Relaxed structures from a DFT study of Hf on Ti's site in TiSi2 (Fddd)

They can include metastable forms and reference structures, such as a clean host or a free molecule. Learned potentials proposed many of the starting structures, and made any amorphous part.

A periodic cell (HfSi64Ti31), relaxed in PBEsol:
96
Lattice="0 8.1787 -8.4994 0 -8.1787 -8.4994 -9.5211 8.1787 0" pbc="T T T"
Si -1.191 -0.696 -14.876
Ti -1.191 2.047 -14.876
Si -3.573 3.381 -14.876
Si -5.946 4.803 -14.877
Ti -8.33 6.144 -14.877
Si -8.331 8.891 -14.876
Si -2.38 -1.334 -12.75
Ti 0.001 0.005 -12.753
Si -2.38 1.34 -12.756
Si -4.763 2.756 -12.754
Si -0.002 2.754 -12.756
Ti -2.383 4.088 -12.753
Si -9.516 5.434 -12.752
Si -4.761 5.425 -12.75
Si -7.143 6.846 -12.75
Si -7.141 9.515 -12.754
Ti -4.759 0.001 -12.749
Ti -7.134 4.099 -12.746
Ti -4.77 8.172 -12.746
Si -1.195 -4.796 -10.616
Ti -1.189 -2.043 -10.626
Si -3.57 -0.71 -10.624
Si -5.952 0.706 -10.626
Si -1.195 0.71 -10.636
Ti -8.326 2.042 -10.612
Ti -3.578 2.042 -10.64
Si -5.952 3.378 -10.626
Si -1.187 3.383 -10.636
Si -8.331 4.798 -10.622
Si -3.573 4.798 -10.63
Ti -5.952 6.136 -10.626
Ti -1.193 6.136 -10.626
Si -8.331 7.473 -10.63
Si -3.572 7.473 -10.622
Si -5.952 8.894 -10.626
Ti -8.326 10.229 -10.64
Si -8.334 12.981 -10.624
Si -0.002 -6.839 -8.495
Si -2.38 -5.425 -8.495
Ti 0.001 -4.09 -8.499
Si -2.38 -2.752 -8.502
Si -4.762 -1.332 -8.5
Ti -7.145 0.001 -8.503
Ti -2.38 0.003 -8.501
Si -4.767 1.343 -8.505
Si -7.141 2.756 -8.498
Si -2.413 2.782 -8.55
Ti -4.77 4.099 -8.506
Ti -0.002 4.09 -8.501
Si -7.143 5.425 -8.502
Si -2.387 5.434 -8.5
Si -9.516 6.838 -8.5
Si -4.761 6.846 -8.502
Si -0.003 6.845 -8.502
Ti -7.133 8.172 -8.506
Ti -2.383 8.183 -8.499
Si -9.491 9.49 -8.55
Si -4.763 9.515 -8.498
Si -7.137 10.929 -8.505
Si -7.141 13.604 -8.5
Si -1.191 -3.39 -6.376
Ti -3.573 -2.051 -6.377
Si -1.191 -0.757 -6.376
Si -5.957 -0.71 -6.377
Si -3.608 0.691 -6.377
Ti -5.958 2.047 -6.376
Hf -1.191 2.046 -6.376
Si -8.331 3.381 -6.376
Si -3.608 3.401 -6.376
Si -5.957 4.803 -6.375
Si -1.191 4.85 -6.376
Ti -8.33 6.128 -6.375
Ti -3.573 6.144 -6.375
Si -5.946 7.469 -6.375
Si -8.296 8.87 -6.375
Si -3.573 8.891 -6.376
Ti -5.945 10.225 -6.376
Si -8.296 11.58 -6.377
Si -0.003 -2.752 -4.251
Si -2.387 -1.341 -4.252
Ti -0.002 0.003 -4.252
Ti -2.38 4.09 -4.252
Si -4.762 5.425 -4.252
Si -7.141 6.846 -4.252
Si -2.413 1.311 -4.203
Si -4.767 2.75 -4.248
Ti -7.144 4.092 -4.249
Si -7.137 9.521 -4.248
Si -9.491 10.961 -4.203
Si -1.187 0.71 -2.117
Ti -3.578 2.051 -2.112
Si -5.952 3.387 -2.126
Si -3.57 4.803 -2.128
Ti -5.952 6.136 -2.126
Si -8.334 7.469 -2.128
Ti -4.759 4.092 -0.004
